Relaxed structures: Fd-3m C(111) on F-43m InP(111)B

12 cells of C(111) on 4 of InP(111)B, with [11-2] along [10-1]; the film is strained by −4.5% and −4.5% in the plane and +0.2% along its normal. The learned potential PET-MAD placed the film on the substrate, for up to three pairs of terminations. DFT then relaxed up to 6 Å on each side of the interface, with the rest of the substrate held and the rest of the film rigid, and the same atoms of each slab alone.

The interface (C168H12In28P28), relaxed in r2SCAN+rVV10:
236
Lattice="8.3241 0 0 -4.162 7.2089 0 0 0 51.84" pbc="T T F"
P -2.079 6.01 6.674
In -2.077 3.839 8.242
In -3.952 7.098 8.248
In -0.203 7.091 8.249
P 6.247 1.202 8.831
In 2.088 3.614 9.133
P 2.087 1.191 9.423
P -0.014 4.817 9.422
P 4.189 4.822 9.423
In 6.242 1.203 11.611
In 2.081 1.203 11.948
In 0.002 4.806 11.948
In 4.161 4.806 11.949
P 0 2.403 12.708
P 4.162 2.403 12.708
P -2.081 6.007 12.708
P 2.081 6.007 12.708
In 0 2.403 15.257
In 4.162 2.403 15.257
In -2.081 6.007 15.257
In 2.081 6.007 15.257
P 0 0 16.106
P 4.162 0 16.106
P -2.081 3.604 16.106
P 2.081 3.604 16.106
In 0 0 18.655
In 4.162 0 18.655
In -2.081 3.604 18.655
In 2.081 3.604 18.655
P 2.081 1.202 19.505
P 6.243 1.202 19.505
P 0 4.806 19.505
P 4.162 4.806 19.505
In 2.081 1.202 22.053
In 6.243 1.202 22.053
In 0 4.806 22.053
In 4.162 4.806 22.053
P 0 2.403 22.903
P 4.162 2.403 22.903
P -2.081 6.007 22.903
P 2.081 6.007 22.903
In 0.003 2.417 25.435
In -2.085 6.009 25.431
In 2.073 6.013 25.434
In 4.146 2.417 25.537
P 0 0.007 26.234
P -2.041 3.633 26.323
P -0.007 7.166 26.32
P 2.026 3.646 26.352
In 0.019 0.003 28.79
In -1.903 3.792 28.883
In 1.678 3.78 28.924
In 0.043 6.986 28.88
P 6.247 1.252 29.243
P 2.12 1.252 29.253
P 4.083 4.768 29.255
C 2.082 1.209 31.123
C 6.245 1.213 31.116
C 4.156 4.816 31.123
C -0.005 0.008 31.208
C -2.073 3.625 31.179
C 2.067 3.618 31.201
C 0.003 4.813 31.18
C 0.002 7.208 31.171
C 0.008 2.409 31.263
C 4.161 2.415 31.254
C -2.088 6.017 31.255
C 2.079 6.019 31.263
C 1.381 0.007 31.624
C 5.545 0.011 31.636
C -0.69 1.211 31.627
C 3.475 1.205 31.627
C 5.552 2.421 31.621
C -0.687 3.613 31.6
C 3.458 3.612 31.625
C -2.776 4.812 31.642
C 1.382 4.82 31.619
C -0.697 6.01 31.591
C 3.465 6.018 31.635
C 1.393 2.413 31.654
C 1.387 0.002 33.23
C 5.555 0.011 33.221
C 3.466 1.201 33.221
C 7.627 1.203 33.228
C 1.389 2.4 33.23
C 5.551 2.402 33.221
C -0.692 3.605 33.23
C 3.465 3.607 33.225
C 1.386 4.814 33.236
C 5.545 4.802 33.225
C -0.692 6.009 33.228
C 3.472 6.006 33.231
C 2.775 -0.001 33.732
C 6.94 0 33.737
C 0.69 1.202 33.738
C 4.853 1.202 33.734
C -1.387 2.406 33.733
C 2.775 2.405 33.737
C 0.694 3.607 33.733
C 4.854 3.601 33.734
C -1.387 4.809 33.728
C 2.772 4.809 33.736
C -3.465 6.007 33.737
C 0.696 6.017 33.731
C 2.776 0.001 35.285
C 6.938 0.001 35.285
C 0.695 1.202 35.285
C 4.857 1.202 35.285
C -1.386 2.404 35.285
C 2.776 2.404 35.285
C 0.695 3.605 35.285
C 4.857 3.605 35.285
C -1.386 4.807 35.285
C 2.776 4.807 35.285
C -3.467 6.008 35.285
C 0.695 6.008 35.285
C 0.002 0.001 35.804
C 4.163 0.001 35.804
C 2.082 1.202 35.804
C 6.245 1.202 35.804
C 0.002 2.404 35.804
C 4.163 2.404 35.804
C -2.079 3.605 35.804
C 2.082 3.605 35.804
C 0.001 4.807 35.804
C 4.163 4.807 35.804
C -2.079 6.008 35.804
C 2.083 6.008 35.804
C 0.001 0.001 37.343
C 4.163 0.001 37.343
C 2.082 1.202 37.343
C 6.245 1.202 37.343
C 0.001 2.404 37.343
C 4.163 2.404 37.343
C -2.08 3.605 37.343
C 2.082 3.605 37.343
C 0.001 4.807 37.343
C 4.163 4.807 37.343
C -2.08 6.008 37.343
C 2.082 6.008 37.343
C 1.389 0.001 37.863
C 5.551 0.001 37.863
C -0.692 1.202 37.863
C 3.47 1.202 37.863
C 1.389 2.404 37.863
C 5.551 2.404 37.863
C -0.692 3.605 37.863
C 3.47 3.605 37.863
C -2.773 4.807 37.863
C 1.389 4.807 37.863
C -0.692 6.008 37.863
C 3.47 6.008 37.863
C 1.389 0.001 39.401
C 5.551 0.001 39.401
C -0.692 1.202 39.401
C 3.47 1.202 39.401
C 1.389 2.404 39.401
C 5.551 2.404 39.401
C -0.692 3.605 39.401
C 3.47 3.605 39.401
C -2.773 4.807 39.401
C 1.389 4.807 39.401
C -0.692 6.008 39.401
C 3.47 6.008 39.401
C 2.776 0.001 39.921
C 6.938 0.001 39.921
C 0.695 1.202 39.921
C 4.857 1.202 39.921
C -1.386 2.404 39.921
C 2.776 2.404 39.921
C 0.695 3.605 39.921
C 4.857 3.605 39.921
C -1.386 4.807 39.921
C 2.776 4.807 39.921
C -3.467 6.008 39.921
C 0.695 6.008 39.921
C 2.777 0.001 41.459
C 6.939 0.001 41.459
C 0.696 1.202 41.459
C 4.858 1.202 41.459
C -1.385 2.403 41.459
C 2.777 2.403 41.459
C 0.696 3.605 41.459
C 4.858 3.605 41.459
C -1.385 4.806 41.459
C 2.777 4.806 41.459
C -3.466 6.008 41.459
C 0.696 6.008 41.459
C 0.002 0.001 41.979
C 4.164 0.001 41.979
C 2.083 1.202 41.979
C 6.245 1.202 41.979
C 0.002 2.404 41.979
C 4.164 2.404 41.979
C -2.079 3.605 41.979
C 2.083 3.605 41.979
C 0.002 4.806 41.979
C 4.164 4.806 41.979
C -2.079 6.008 41.979
C 2.083 6.008 41.979
C 0.003 0.001 43.522
C 4.165 0.001 43.522
C 2.084 1.202 43.522
C 6.246 1.202 43.522
C 0.003 2.404 43.522
C 4.165 2.404 43.522
C -2.079 3.605 43.522
C 2.084 3.605 43.522
C 0.003 4.807 43.522
C 4.165 4.807 43.522
C -2.078 6.008 43.522
C 2.084 6.008 43.522
C 1.39 0.001 44.017
C 5.552 0.001 44.017
C -0.691 1.202 44.017
C 3.471 1.202 44.017
C 1.39 2.404 44.017
C 5.552 2.404 44.017
C -0.691 3.605 44.017
C 3.471 3.605 44.017
C -2.772 4.807 44.017
C 1.39 4.807 44.017
C -0.691 6.008 44.017
C 3.471 6.008 44.017
H 1.391 0.002 45.117
H 5.553 0.002 45.117
H -0.69 1.203 45.117
H 3.472 1.203 45.117
H 1.391 2.405 45.117
H 5.553 2.405 45.117
H -0.69 3.606 45.117
H 3.472 3.606 45.117
H -2.771 4.808 45.117
H 1.391 4.808 45.117
H -0.69 6.009 45.117
H 3.472 6.009 45.117
